Relaxed point defects in CdGe2O5 (P-1)

Each is one defect in a periodic cell, named by the atoms that it adds and removes. Nearby atoms may have rearranged, and its site needn't be the most stable one. Unless it was free, the lattice is the bulk crystal's, which may come from another functional.

O in place of one Ge atom (Cd10Ge19O51, charge -6), loosely relaxed in r2SCAN:
80
Lattice="8.2377 -5.5745 0.1643 -3.0066 -8.6566 -4.9642 3.8743 -1.573 -9.6518" pbc="T T T"
Cd 6.352 -11.99 -13.583
O 3.348 -10.042 -13.598
O 6.018 -13.721 -12.409
O 8.264 -12.083 -12.342
Ge 3.139 -8.692 -12.169
O 1.444 -8.979 -11.967
O 5.956 -10.429 -11.93
O 8.23 -9.226 -11.694
O 3.986 -12.52 -10.849
O 3.586 -9.888 -10.773
O 2.918 -7.209 -10.789
Cd 1.187 -10.638 -10.664
Ge 5.023 -11.063 -10.518
O 10.374 -9.98 -10.522
Ge 3.462 -5.567 -10.504
Cd 8.2 -11.124 -10.428
O 6.199 -8.032 -10.372
Cd 6.879 -5.81 -10.372
O 7.188 -14.472 -9.949
O 6.335 -12.044 -9.77
O 5.382 -9.96 -9.01
Cd 3.51 -8.35 -8.987
O 4.383 -5.756 -9.017
Ge -0.136 -8.211 -8.819
Cd 10.578 -8.227 -8.77
O 8.219 -9.516 -8.665
Ge 6.756 -8.486 -8.71
O 0.62 -6.62 -8.672
O 6.922 -4.215 -8.686
Ge 5.666 -3.004 -8.732
O 1.323 -9.25 -8.623
O 7.4 -6.834 -8.445
O 2.2 -4.778 -7.861
O 4.452 -3.433 -7.529
O 4.598 -12.284 -7.355
O 3.439 -9.929 -7.447
O -1.134 -8.656 -7.403
Ge 3.886 -5.23 -7.267
Ge 8.674 -10.652 -7.195
Ge 1.721 -10.49 -7.241
Ge 5.206 -10.469 -7.187
Ge 7.337 -5.38 -7.153
O 5.876 -8.701 -7.15
O 3.364 -7.102 -7.019
O 6.903 -11.189 -6.918
O 2.294 -2.096 -6.911
O 5.566 -5.764 -6.74
Ge 3.623 -12.879 -5.987
O 2.199 -11.81 -5.921
O 8.554 -9.311 -5.899
O 0.839 -6.378 -5.937
O 1.581 -9.206 -5.795
Ge 2.164 -7.539 -5.787
O 7.711 -6.679 -5.71
Ge 9.269 -7.549 -5.594
Cd -1.479 -7.318 -5.649
O 3.426 -4.79 -5.479
Cd 5.445 -7.532 -5.426
O 4.82 -10.303 -5.347
O 4.694 -13.163 -4.661
O 3.159 -7.471 -4.321
Cd 0.99 -4.697 -4.152
Cd 8.054 -5.034 -4.139
O 1.57 -2.501 -4.11
O -1.127 -5.72 -3.951
Ge 4.365 -4.78 -3.986
Ge 5.677 -10.277 -3.783
O 5.713 -5.914 -3.786
O 4.869 -3.109 -3.755
O 6.319 -8.59 -3.65
O 0.964 -6.558 -2.959
O 3.148 -5.245 -2.796
O 7.844 -6.723 -2.636
Ge 2.662 -7.1 -2.486
Ge 1.285 -1.82 -2.356
Ge 6.097 -7.209 -2.343
O 0.805 -3.636 -2.062
O 3.009 -2.347 -1.915
O 5.824 -5.815 -1.102
O 0.802 -1.49 -0.545

O in place of one Ge atom (Cd10Ge19O51, charge +1, atomic moments summing to 0.9 μB), loosely relaxed in r2SCAN:
80
Lattice="8.2377 -5.5745 0.1643 -3.0066 -8.6566 -4.9642 3.8743 -1.573 -9.6518" pbc="T T T"
O 8.207 -14.588 -13.888
O 3.222 -9.952 -13.504
O 6.107 -13.576 -12.564
O 8.255 -12.242 -12.348
Ge 3.016 -8.594 -12.148
Ge 7.786 -14.092 -12.047
Ge 6.431 -8.696 -11.999
O 1.243 -9.022 -11.826
O 5.985 -10.743 -11.604
O 8.126 -9.287 -11.623
O 2.754 -7.138 -10.873
O 4.428 -12.372 -10.738
O 3.346 -9.7 -10.716
O 4.938 -11.072 -10.639
Ge 3.416 -5.542 -10.556
Cd 1.384 -10.854 -10.545
O 10.329 -9.953 -10.505
Cd 8.105 -11.116 -10.376
Cd 6.677 -5.688 -10.39
O 7.345 -13.59 -10.227
O 6.006 -8.309 -10.192
Cd 3.63 -8.225 -9.011
O 4.363 -5.727 -9.049
Cd 4.986 -13.541 -8.871
Ge 0.003 -8.141 -8.869
O 1.303 -9.31 -8.766
Cd 10.625 -8.356 -8.774
Ge 6.929 -8.407 -8.688
O 0.692 -6.517 -8.675
Ge 5.636 -2.942 -8.698
O 8.349 -9.44 -8.591
O 6.969 -4.092 -8.593
O 7.431 -6.719 -8.518
O 6.224 -11.199 -8.436
O 3.44 -10.041 -7.723
O -1.25 -8.544 -7.673
O 2.281 -4.677 -7.736
O 4.412 -3.375 -7.495
O 5.717 -8.782 -7.438
Ge 0.577 -5.108 -7.383
Ge 1.671 -10.487 -7.312
Ge 7.395 -5.365 -7.241
Ge 3.944 -5.214 -7.212
O 6.932 -11.203 -7.076
Ge 5.024 -10.516 -7.103
O 4.678 -12.376 -6.871
O 3.47 -7.061 -6.909
O 10.302 -7.265 -6.803
O 5.668 -5.589 -6.668
O 1.544 -9.101 -6.018
O 2.109 -11.668 -5.856
O 8.46 -9.36 -5.873
O 0.803 -6.326 -5.937
Ge 2.16 -7.467 -5.767
Ge 3.396 -12.857 -5.731
Cd -1.531 -7.451 -5.704
O 7.769 -6.49 -5.724
Ge 9.072 -7.697 -5.622
Cd 5.515 -7.541 -5.531
O 3.403 -4.832 -5.392
O 4.776 -10.086 -5.349
O 2.92 -7.705 -4.171
O 1.633 -2.255 -4.221
Cd 2.286 -10.088 -4.079
Cd 1.009 -4.726 -4.085
O -1.26 -5.82 -4.01
Ge 4.29 -4.874 -3.861
Ge 5.664 -10.224 -3.809
O 5.631 -6.017 -3.765
O 6.266 -8.579 -3.628
O 4.889 -3.235 -3.643
O 0.895 -6.573 -2.844
O 7.783 -6.708 -2.644
O 3.075 -5.309 -2.649
Ge 1.238 -1.738 -2.413
Ge 6.027 -7.2 -2.307
O 0.761 -3.563 -2.12
O 2.938 -2.262 -1.957
O 5.772 -5.826 -1.008
O 0.831 -1.282 -0.561

O in place of one Ge atom (Cd10Ge19O51, charge +3, atomic moments summing to 0.9 μB), loosely relaxed in r2SCAN:
80
Lattice="8.2377 -5.5745 0.1643 -3.0066 -8.6566 -4.9642 3.8743 -1.573 -9.6518" pbc="T T T"
O 8.298 -14.416 -13.756
O 5.955 -13.45 -12.533
O 4.657 -8.37 -12.386
O 8.208 -12.184 -12.289
O 3.802 -9.314 -12.254
Ge 7.569 -13.928 -12.09
Ge 6.588 -8.795 -11.992
O 2.219 -7.698 -11.92
O 6.016 -10.569 -11.678
O 8.247 -9.208 -11.541
O 2.854 -7.084 -10.891
O 4.122 -12.605 -10.764
O 10.295 -10.039 -10.588
Ge 4.788 -11.006 -10.467
Cd 1.245 -10.909 -10.532
O 3.433 -9.842 -10.492
Ge 3.642 -5.165 -10.543
Cd 6.888 -5.758 -10.418
O 7.548 -13.566 -10.272
Cd 8.115 -11.082 -10.289
O 4.501 -3.406 -10.275
O 6.042 -8.238 -10.25
O 5.724 -11.15 -8.973
O 4.236 -5.859 -9.047
Cd 3.626 -8.187 -8.887
O 1.345 -9.321 -8.829
Ge 0.011 -8.175 -8.811
Ge 5.521 -3.091 -8.834
Ge 6.901 -8.355 -8.694
Cd 10.404 -8.408 -8.698
O 8.236 -9.502 -8.574
O 6.849 -4.213 -8.627
O 7.529 -6.729 -8.452
O 0.56 -6.53 -8.522
O 3.504 -10.123 -7.745
O -1.259 -8.619 -7.664
O 2.167 -4.689 -7.695
O 5.649 -8.765 -7.519
O 4.353 -3.361 -7.522
Ge 1.754 -10.517 -7.327
Ge 5.196 -10.593 -7.217
Ge 3.836 -5.229 -7.2
Ge 8.649 -10.672 -7.11
Ge 7.258 -5.323 -7.149
O 4.763 -12.435 -6.871
O 3.388 -7.047 -6.898
O 10.482 -7.113 -6.76
O 5.537 -5.743 -6.766
O 6.899 -11.006 -6.624
O 1.581 -9.102 -6.092
O 2.148 -11.711 -5.841
O 8.564 -9.242 -5.849
Ge 2.126 -7.474 -5.753
Cd -1.471 -7.316 -5.776
O 0.824 -6.274 -5.768
Ge 3.522 -12.796 -5.667
O 7.796 -6.487 -5.727
Cd 5.487 -7.572 -5.593
Ge 9.149 -7.604 -5.633
O 4.661 -10.153 -5.417
O 3.408 -4.743 -5.398
O -0.636 -8.621 -4.392
O 1.838 -2.165 -4.304
O 2.91 -7.685 -4.17
Cd 1.112 -4.708 -4.165
Cd 2.023 -10.033 -4.107
Ge 5.469 -10.102 -3.876
Ge 4.284 -4.89 -3.866
Cd 7.845 -4.941 -3.881
O 6.148 -8.51 -3.722
O 5.653 -5.973 -3.717
O -1.298 -5.573 -3.555
O 4.874 -3.254 -3.637
O 7.848 -6.847 -2.761
O 2.973 -5.38 -2.746
Ge 1.329 -1.813 -2.535
Ge 6.098 -7.189 -2.316
O 0.827 -3.66 -2.299
O 2.994 -2.276 -1.934
O 6.005 -5.816 -0.93

O in place of one Ge atom (Cd10Ge19O51, charge -1, atomic moments summing to 0.9 μB), loosely relaxed in r2SCAN:
80
Lattice="8.2377 -5.5745 0.1643 -3.0066 -8.6566 -4.9642 3.8743 -1.573 -9.6518" pbc="T T T"
O 8.202 -14.507 -13.837
O 3.199 -9.941 -13.517
O 6.072 -13.498 -12.397
O 8.276 -12.255 -12.296
Ge 3.053 -8.573 -12.134
Ge 7.792 -14.097 -12.016
O 6.109 -10.445 -11.833
O 1.255 -9.023 -11.79
O 8.192 -9.15 -11.597
O 3.446 -9.658 -10.752
O 2.802 -7.139 -10.835
Ge 3.423 -5.532 -10.558
O 4.066 -12.58 -10.537
Cd 1.581 -10.836 -10.526
O 10.338 -9.957 -10.504
Cd 7.817 -11.049 -10.427
Cd 6.7 -5.699 -10.378
O 4.789 -11.362 -10.319
O 7.332 -13.752 -10.195
O 6.053 -8.116 -10.24
O 5.635 -11.458 -9.139
O 4.378 -5.625 -9.055
Cd 3.698 -8.306 -9.028
Ge 0.026 -8.15 -8.866
Cd 10.585 -8.406 -8.76
O 0.544 -6.467 -8.756
O 1.377 -9.26 -8.684
Ge 6.934 -8.328 -8.727
Ge 5.619 -2.935 -8.691
O 8.258 -9.474 -8.632
O 7.521 -6.682 -8.47
O 6.942 -4.092 -8.528
O 3.517 -10.117 -7.682
O -1.211 -8.579 -7.656
O 2.193 -4.71 -7.732
O 5.687 -8.799 -7.555
O 4.38 -3.363 -7.494
Ge 1.741 -10.493 -7.265
Ge 8.672 -10.703 -7.219
Ge 3.897 -5.208 -7.245
Ge 5.171 -10.604 -7.147
Ge 7.365 -5.36 -7.143
O 3.434 -7.062 -7.038
O 4.723 -12.432 -6.854
O 6.89 -11.16 -6.915
O 10.264 -7.261 -6.857
O 5.615 -5.689 -6.706
O 0.814 -6.372 -5.978
O 8.49 -9.347 -5.862
O 1.642 -9.114 -5.945
O 2.122 -11.679 -5.803
Ge 2.208 -7.446 -5.808
Ge 3.442 -12.832 -5.701
Cd -1.444 -7.384 -5.717
O 7.734 -6.579 -5.701
Ge 9.106 -7.698 -5.612
Cd 5.449 -7.606 -5.535
O 4.806 -10.072 -5.377
O 3.444 -4.776 -5.429
O 3.129 -7.442 -4.304
O 1.676 -2.282 -4.209
Cd 1.043 -4.702 -4.112
Cd 2.22 -10.057 -3.979
O -1.258 -5.796 -3.958
Ge 4.322 -4.877 -3.891
Ge 5.64 -10.235 -3.813
Cd 7.994 -5.027 -3.846
O 5.696 -5.976 -3.747
O 6.233 -8.584 -3.627
O 4.871 -3.219 -3.618
O 0.915 -6.525 -2.935
O 3.094 -5.253 -2.685
O 7.822 -6.804 -2.641
Ge 2.582 -7.104 -2.422
Ge 1.29 -1.759 -2.386
Ge 6.055 -7.205 -2.297
O 0.809 -3.575 -2.096
O 2.989 -2.236 -1.898
O 5.879 -5.818 -0.965
O 0.839 -1.278 -0.561

O in place of one Ge atom (Cd10Ge19O51, charge -3, atomic moments summing to 0.9 μB), loosely relaxed in r2SCAN:
80
Lattice="8.2377 -5.5745 0.1643 -3.0066 -8.6566 -4.9642 3.8743 -1.573 -9.6518" pbc="T T T"
O 8.269 -14.509 -13.883
O 3.172 -9.979 -13.521
O 6.074 -13.59 -12.51
O 8.263 -12.252 -12.239
Ge 6.445 -8.735 -12.057
Ge 3.062 -8.599 -12.112
Ge 7.797 -14.087 -12.046
O 6.021 -10.457 -11.88
O 1.237 -9.007 -11.765
O 8.198 -9.141 -11.549
O 3.967 -12.41 -11.239
O 3.474 -9.705 -10.797
O 2.836 -7.144 -10.811
Cd 1.646 -10.863 -10.577
Ge 3.44 -5.53 -10.571
O 10.385 -9.92 -10.484
Cd 7.527 -11.065 -10.363
Cd 6.772 -5.793 -10.393
O 6.046 -8.042 -10.266
O 7.301 -13.695 -10.2
O 4.43 -12.044 -10.039
Cd 3.759 -8.421 -9.084
O 4.397 -5.584 -9.085
O 5.9 -10.294 -8.901
Ge 0.039 -8.143 -8.884
O 1.385 -9.25 -8.7
Ge 6.765 -8.569 -8.698
Cd 10.473 -8.381 -8.745
O 0.445 -6.434 -8.743
O 6.915 -4.195 -8.696
Ge 5.626 -2.985 -8.735
O 8.344 -9.379 -8.502
O 7.462 -6.843 -8.477
O -1.183 -8.569 -7.651
O 2.199 -4.725 -7.728
O 3.516 -10.034 -7.579
O 4.359 -3.369 -7.556
Ge 1.764 -10.481 -7.263
Ge 7.345 -5.481 -7.267
Ge 3.895 -5.227 -7.286
Ge 8.677 -10.679 -7.18
Ge 5.274 -10.47 -7.156
O 5.758 -8.612 -7.199
O 3.38 -7.068 -7.13
O 4.779 -12.358 -7
O 10.29 -7.244 -6.841
O 6.956 -11.078 -6.651
O 5.586 -5.718 -6.748
O 1.573 -9.11 -5.933
O 0.869 -6.367 -5.95
Ge 3.557 -12.768 -5.776
O 2.16 -11.702 -5.84
O 8.593 -9.325 -5.777
Ge 2.24 -7.472 -5.837
Cd -1.395 -7.376 -5.694
O 7.764 -6.508 -5.695
Ge 9.12 -7.656 -5.597
Cd 5.396 -7.512 -5.4
O 3.488 -4.749 -5.45
O 4.736 -10.214 -5.312
O 3.193 -7.441 -4.351
O 1.735 -2.179 -4.217
Cd 1.061 -4.731 -4.102
Cd 2.191 -10.077 -3.972
O -1.259 -5.796 -3.89
Cd 8.082 -5.046 -3.867
Ge 4.328 -4.853 -3.896
Ge 5.615 -10.257 -3.784
O 5.712 -5.942 -3.729
O 6.209 -8.601 -3.587
O 4.911 -3.205 -3.636
O 0.925 -6.559 -2.97
O 7.839 -6.829 -2.688
O 3.08 -5.27 -2.735
Ge 1.32 -1.766 -2.396
Ge 6.064 -7.203 -2.265
O 0.807 -3.574 -2.136
O 3.019 -2.287 -1.943
O 5.971 -5.763 -1.016
O 0.87 -1.271 -0.615

O in place of one Ge atom (Cd10Ge19O51, charge -5, atomic moments summing to 0.9 μB), loosely relaxed in r2SCAN:
80
Lattice="8.2377 -5.5745 0.1643 -3.0066 -8.6566 -4.9642 3.8743 -1.573 -9.6518" pbc="T T T"
O 3.364 -10.052 -13.569
O 8.252 -12.083 -12.371
O 5.986 -13.588 -12.272
Ge 3.119 -8.66 -12.155
O 1.435 -9.003 -11.957
O 5.946 -10.445 -11.941
O 8.21 -9.224 -11.655
O 3.921 -12.512 -10.804
O 2.884 -7.185 -10.802
Cd 1.184 -10.662 -10.654
O 3.6 -9.813 -10.721
Ge 4.939 -11.059 -10.599
O 10.378 -9.969 -10.517
Ge 3.468 -5.555 -10.516
Cd 8.271 -11.138 -10.447
Cd 6.872 -5.799 -10.38
O 6.144 -8.058 -10.329
O 7.128 -14.354 -9.927
O 6.349 -12.099 -9.831
O 5.546 -10.243 -9.058
Cd 3.535 -8.284 -8.97
O 4.368 -5.77 -9.018
Ge -0.122 -8.218 -8.784
Cd 10.602 -8.227 -8.756
O 8.258 -9.523 -8.662
Ge 6.849 -8.45 -8.732
O 0.598 -6.607 -8.668
O 6.908 -4.229 -8.682
Ge 5.662 -3.002 -8.724
O 1.329 -9.255 -8.64
O 7.503 -6.807 -8.457
O 2.201 -4.769 -7.837
O 3.472 -9.967 -7.554
O 4.447 -3.44 -7.52
O -1.126 -8.652 -7.377
O 4.622 -12.318 -7.343
Ge 1.742 -10.498 -7.264
O 5.775 -8.68 -7.327
Ge 3.883 -5.236 -7.259
Ge 8.682 -10.664 -7.182
Ge 5.214 -10.505 -7.22
Ge 7.319 -5.375 -7.155
O 3.363 -7.098 -6.999
O 6.911 -11.176 -6.893
O 2.277 -2.037 -6.904
O 5.567 -5.792 -6.756
Ge 3.626 -12.894 -5.984
O 2.226 -11.793 -5.919
O 8.534 -9.308 -5.892
O 0.836 -6.379 -5.923
O 1.631 -9.213 -5.822
Ge 2.166 -7.533 -5.767
O 7.69 -6.69 -5.72
Ge 9.24 -7.568 -5.601
Cd -1.474 -7.325 -5.626
Cd 5.461 -7.591 -5.47
O 3.423 -4.792 -5.469
O 4.842 -10.215 -5.391
O 4.685 -13.136 -4.642
O 3.151 -7.47 -4.299
Cd 7.978 -5.071 -4.114
Cd 0.997 -4.686 -4.143
O 1.593 -2.456 -4.121
Cd 2.479 -10.415 -3.967
O -1.137 -5.718 -3.952
Ge 4.353 -4.802 -3.972
Ge 5.671 -10.271 -3.805
O 5.694 -5.948 -3.793
O 4.865 -3.132 -3.75
O 6.306 -8.586 -3.645
O 0.954 -6.546 -2.936
O 3.144 -5.255 -2.766
O 7.84 -6.735 -2.623
Ge 2.646 -7.106 -2.474
Ge 6.084 -7.213 -2.34
Ge 1.294 -1.81 -2.348
O 0.816 -3.629 -2.073
O 3.022 -2.338 -1.916
O 5.819 -5.818 -1.097
O 0.799 -1.494 -0.537

Cd in place of one O atom (Cd11Ge20O49, charge +2), loosely relaxed in r2SCAN:
80
Lattice="8.2377 -5.5745 0.1643 -3.0066 -8.6566 -4.9642 3.8743 -1.573 -9.6518" pbc="T T T"
O 8.3 -14.469 -13.863
O 3.209 -10.141 -13.644
O 6.133 -13.482 -12.508
Ge 3.116 -8.886 -12.402
O 8.439 -12.251 -12.171
Ge 7.789 -14.065 -12.082
O 5.976 -10.512 -11.786
O 1.369 -8.937 -11.731
O 8.179 -9.19 -11.572
O 4.199 -12.606 -10.76
O 3.438 -9.782 -10.741
Ge 4.756 -10.959 -10.569
O 10.382 -9.972 -10.535
Ge 3.559 -5.49 -10.488
Cd 1.857 -7.255 -10.42
Cd 6.888 -5.681 -10.413
Cd 7.807 -10.961 -10.309
O 7.393 -13.648 -10.237
O 6.052 -8.216 -10.185
O 5.687 -11.003 -9.062
O 4.583 -5.292 -9.039
Cd 3.967 -8.228 -8.89
O 1.342 -9.225 -8.78
Cd 10.543 -8.421 -8.762
Ge -0.129 -8.231 -8.79
Ge 5.53 -3.176 -8.797
Ge 6.999 -8.308 -8.672
O 0.504 -6.547 -8.692
O 8.319 -9.464 -8.568
O 7.019 -4.079 -8.574
O 7.585 -6.663 -8.493
O 2.23 -4.772 -7.772
O 3.545 -10.063 -7.732
O -1.336 -8.576 -7.61
O 5.765 -8.749 -7.466
O 4.398 -3.314 -7.438
Ge 1.779 -10.474 -7.324
Ge 0.475 -5.108 -7.297
Ge 5.236 -10.595 -7.208
Ge 7.385 -5.304 -7.156
Ge 3.939 -5.165 -7.189
O 4.744 -12.42 -6.951
O 3.473 -7.025 -7.018
O 6.948 -11.099 -6.766
O 10.392 -7.233 -6.811
O 5.634 -5.722 -6.747
O 1.634 -9.098 -6.037
O 2.17 -11.695 -5.885
O 0.86 -6.349 -5.902
O 8.604 -9.312 -5.808
Ge 2.231 -7.457 -5.822
Ge 3.513 -12.827 -5.741
Cd -1.475 -7.396 -5.75
O 7.789 -6.538 -5.747
Ge 9.143 -7.644 -5.602
Cd 5.535 -7.575 -5.526
Cd 4.131 -2.213 -5.527
O 4.752 -10.178 -5.384
O 3.431 -4.764 -5.405
O 3.03 -7.587 -4.24
O 1.807 -2.12 -4.245
Cd 2.275 -10.071 -4.116
Cd 1.015 -4.754 -4.088
Ge 5.66 -10.265 -3.869
O -1.218 -5.844 -3.901
Cd 7.828 -4.969 -3.909
Ge 4.324 -4.857 -3.876
O 6.211 -8.611 -3.664
O 5.655 -5.999 -3.743
O 4.923 -3.205 -3.676
O 7.816 -6.856 -2.775
O 0.883 -6.585 -2.799
O 3.063 -5.279 -2.703
Ge 2.624 -7.107 -2.418
Ge 1.269 -1.777 -2.418
Ge 6.077 -7.235 -2.309
O 0.844 -3.605 -2.148
O 3.008 -2.219 -1.958
O 5.936 -5.818 -0.987
O 0.766 -1.292 -0.633

Cd in place of one O atom (Cd11Ge20O49, charge +4), loosely relaxed in r2SCAN:
80
Lattice="8.2377 -5.5745 0.1643 -3.0066 -8.6566 -4.9642 3.8743 -1.573 -9.6518" pbc="T T T"
O 8.309 -14.491 -13.823
O 3.124 -10.058 -13.654
O 6.12 -13.453 -12.469
Ge 3.112 -8.8 -12.369
O 8.385 -12.16 -12.244
Ge 7.799 -13.98 -12.055
Ge 6.5 -8.692 -12.035
O 5.903 -10.514 -11.789
O 8.199 -9.25 -11.569
O 1.424 -8.696 -11.617
O 4.065 -12.614 -10.827
O 3.393 -9.773 -10.749
Ge 4.674 -10.987 -10.591
O 10.384 -10.187 -10.623
Cd 1.774 -6.792 -10.559
Cd 1.149 -10.824 -10.494
Cd 6.995 -5.733 -10.427
Ge 3.857 -4.832 -10.438
Cd 7.607 -10.977 -10.262
O 7.43 -13.531 -10.208
O 6.07 -8.256 -10.19
O 4.622 -3.214 -10.129
O 4.113 -5.974 -9.152
O 5.601 -11.103 -9.077
Cd 3.871 -8.248 -8.862
O 1.398 -9.222 -8.751
Ge -0.028 -8.187 -8.789
Ge 6.983 -8.314 -8.668
Cd 10.373 -8.345 -8.656
O 0.608 -6.517 -8.668
O 8.3 -9.492 -8.599
O 6.979 -4.172 -8.649
Ge 5.624 -3.09 -8.634
O 7.683 -6.712 -8.466
O 3.545 -10.089 -7.717
O 2.231 -4.698 -7.726
O -1.24 -8.6 -7.593
O 5.741 -8.771 -7.492
O 4.401 -3.418 -7.428
Ge 1.798 -10.491 -7.312
Ge 0.476 -5.097 -7.307
Ge 5.228 -10.604 -7.218
Ge 7.378 -5.325 -7.169
Ge 3.872 -5.263 -7.134
O 4.787 -12.453 -6.921
O 3.426 -7.082 -6.915
O 5.605 -5.819 -6.925
O 6.954 -11.089 -6.828
O 10.464 -7.157 -6.763
O 1.608 -9.148 -5.979
O 2.202 -11.747 -5.887
O 0.83 -6.35 -5.896
O 8.59 -9.287 -5.839
Ge 2.167 -7.498 -5.75
Cd -1.46 -7.309 -5.778
Ge 3.548 -12.871 -5.725
Ge 9.131 -7.625 -5.66
O 7.792 -6.495 -5.721
Cd 5.479 -7.579 -5.565
O 4.757 -10.173 -5.403
O 3.431 -4.81 -5.372
O 1.875 -2.114 -4.355
O 2.996 -7.603 -4.188
Cd 2.389 -10.093 -4.108
Cd 1.062 -4.782 -4.137
Ge 5.674 -10.213 -3.902
O -1.206 -5.78 -3.893
Cd 7.841 -4.954 -3.916
Ge 4.345 -4.857 -3.86
O 6.251 -8.563 -3.721
O 5.692 -5.993 -3.744
O 4.933 -3.205 -3.688
O 0.873 -6.539 -2.754
O 7.875 -6.85 -2.67
O 3.101 -5.306 -2.68
Ge 1.398 -1.789 -2.626
Ge 6.065 -7.249 -2.36
O 0.903 -3.587 -2.237
O 3.036 -2.25 -1.977
O 6.012 -5.897 -0.965

Cd in place of one O atom (Cd11Ge20O49, charge +3, atomic moments summing to 0.7 μB), loosely relaxed in r2SCAN:
80
Lattice="8.2377 -5.5745 0.1643 -3.0066 -8.6566 -4.9642 3.8743 -1.573 -9.6518" pbc="T T T"
O 8.292 -14.493 -13.847
O 3.13 -10.05 -13.643
O 6.123 -13.471 -12.48
Ge 3.094 -8.786 -12.34
O 8.403 -12.195 -12.221
Ge 7.796 -14.022 -12.059
O 5.936 -10.522 -11.79
O 1.352 -8.841 -11.677
O 8.198 -9.24 -11.578
O 4.121 -12.61 -10.801
O 3.4 -9.793 -10.754
Ge 4.707 -10.973 -10.583
O 10.363 -10.094 -10.574
Cd 1.139 -10.844 -10.495
Cd 1.912 -6.899 -10.539
Cd 6.96 -5.716 -10.415
Ge 3.826 -4.871 -10.412
Cd 7.677 -10.998 -10.291
O 7.389 -13.58 -10.21
O 6.064 -8.243 -10.208
O 5.632 -11.071 -9.074
O 4.341 -5.813 -9.032
Cd 3.864 -8.183 -8.909
O 1.37 -9.241 -8.753
Ge -0.042 -8.187 -8.802
Ge 6.969 -8.316 -8.681
Cd 10.368 -8.349 -8.688
O 0.584 -6.512 -8.701
Ge 5.608 -3.077 -8.661
O 8.295 -9.48 -8.595
O 6.98 -4.147 -8.618
O 7.643 -6.703 -8.469
O 3.541 -10.057 -7.727
O 2.23 -4.711 -7.74
O -1.242 -8.599 -7.592
O 5.729 -8.752 -7.497
O 4.405 -3.401 -7.429
Ge 1.795 -10.48 -7.321
Ge 0.472 -5.105 -7.315
Ge 5.223 -10.586 -7.23
Ge 7.378 -5.323 -7.152
Ge 3.9 -5.244 -7.15
O 4.773 -12.433 -6.935
O 3.431 -7.068 -6.931
O 6.945 -11.091 -6.828
O 10.412 -7.199 -6.787
O 5.623 -5.783 -6.808
O 1.605 -9.141 -5.983
O 2.191 -11.726 -5.888
O 0.829 -6.359 -5.912
O 8.573 -9.31 -5.828
Ge 2.179 -7.493 -5.766
Cd -1.469 -7.319 -5.773
Ge 3.534 -12.852 -5.741
O 7.791 -6.514 -5.713
Ge 9.122 -7.649 -5.645
Cd 5.471 -7.592 -5.547
O 4.763 -10.159 -5.397
O 3.422 -4.795 -5.38
O 1.848 -2.146 -4.324
O 3.023 -7.611 -4.209
Cd 2.371 -10.098 -4.108
Cd 1.05 -4.789 -4.127
Ge 5.671 -10.223 -3.885
O -1.219 -5.805 -3.914
Cd 7.86 -4.952 -3.918
Ge 4.343 -4.856 -3.87
O 6.258 -8.576 -3.691
O 5.689 -5.991 -3.749
O 4.94 -3.208 -3.684
O 0.892 -6.585 -2.819
O 7.87 -6.833 -2.678
O 3.097 -5.299 -2.686
Ge 1.38 -1.788 -2.581
Ge 6.068 -7.228 -2.351
Ge 2.63 -7.121 -2.4
O 0.877 -3.595 -2.22
O 3.032 -2.257 -1.977
O 5.969 -5.862 -0.984
O 0.739 -1.629 -0.503

Cd in place of one Ge atom (Cd11Ge19O50, charge -2), loosely relaxed in r2SCAN:
80
Lattice="8.2377 -5.5745 0.1643 -3.0066 -8.6566 -4.9642 3.8743 -1.573 -9.6518" pbc="T T T"
O 8.28 -14.522 -13.793
O 3.196 -10.135 -13.713
O 6.06 -13.599 -12.551
O 8.239 -12.215 -12.361
Cd 3.03 -8.588 -12.131
Ge 7.713 -14.068 -11.979
O 6.061 -10.539 -11.736
O 8.239 -9.155 -11.546
O 0.993 -8.845 -11.304
O 4.252 -12.651 -10.779
O 10.361 -9.948 -10.561
Ge 4.812 -10.988 -10.542
Cd 1.234 -10.85 -10.524
O 3.408 -9.993 -10.477
O 2.866 -7.044 -10.549
Ge 3.513 -5.448 -10.5
Cd 8.167 -11.065 -10.423
Cd 6.785 -5.7 -10.382
O 6.02 -8.233 -10.304
O 7.066 -13.6 -10.147
O 5.7 -11.064 -9.015
O 4.489 -5.487 -9.016
Cd 4.993 -13.588 -8.881
Cd 3.531 -8.256 -8.896
Ge -0.039 -8.168 -8.942
Ge 6.886 -8.37 -8.76
Cd 10.523 -8.396 -8.752
Ge 5.555 -3.074 -8.797
O 0.517 -6.499 -8.724
O 8.268 -9.455 -8.608
O 1.335 -9.228 -8.625
O 6.944 -4.149 -8.571
O 7.456 -6.721 -8.503
O 2.194 -4.725 -7.77
O 3.5 -10.094 -7.649
O -1.203 -8.585 -7.635
O 5.668 -8.753 -7.537
O 4.366 -3.35 -7.491
Ge 8.677 -10.717 -7.199
Ge 5.213 -10.59 -7.223
Ge 1.749 -10.467 -7.248
Ge 3.889 -5.198 -7.222
Ge 7.322 -5.357 -7.145
O 3.391 -7.023 -6.976
O 4.759 -12.428 -6.909
O 6.926 -11.088 -6.799
O 10.242 -7.271 -6.848
O 5.576 -5.713 -6.706
O 0.854 -6.381 -5.986
O 1.671 -9.111 -5.887
O 2.159 -11.725 -5.838
O 8.561 -9.358 -5.835
Ge 3.542 -12.81 -5.686
Cd -1.342 -7.35 -5.714
Ge 2.227 -7.442 -5.67
O 7.696 -6.619 -5.746
Ge 9.081 -7.698 -5.601
Cd 5.431 -7.595 -5.564
O 4.728 -10.117 -5.432
O 3.43 -4.749 -5.401
O 3.358 -7.582 -4.299
O 1.763 -2.202 -4.246
O -1.219 -5.612 -4.136
Cd 0.958 -4.758 -4.088
Cd 2.255 -10.117 -4.022
Ge 5.614 -10.193 -3.903
Ge 4.35 -4.83 -3.882
O 6.173 -8.53 -3.666
O 5.735 -5.906 -3.736
O 4.87 -3.169 -3.648
O 1.194 -6.762 -3.304
O 7.856 -6.812 -2.775
O 3.189 -5.254 -2.633
Ge 2.713 -7.113 -2.467
Ge 1.305 -1.753 -2.425
Ge 6.109 -7.168 -2.336
O 0.827 -3.601 -2.155
O 3 -2.225 -1.877
O 5.977 -5.802 -0.979
O 0.705 -1.465 -0.63
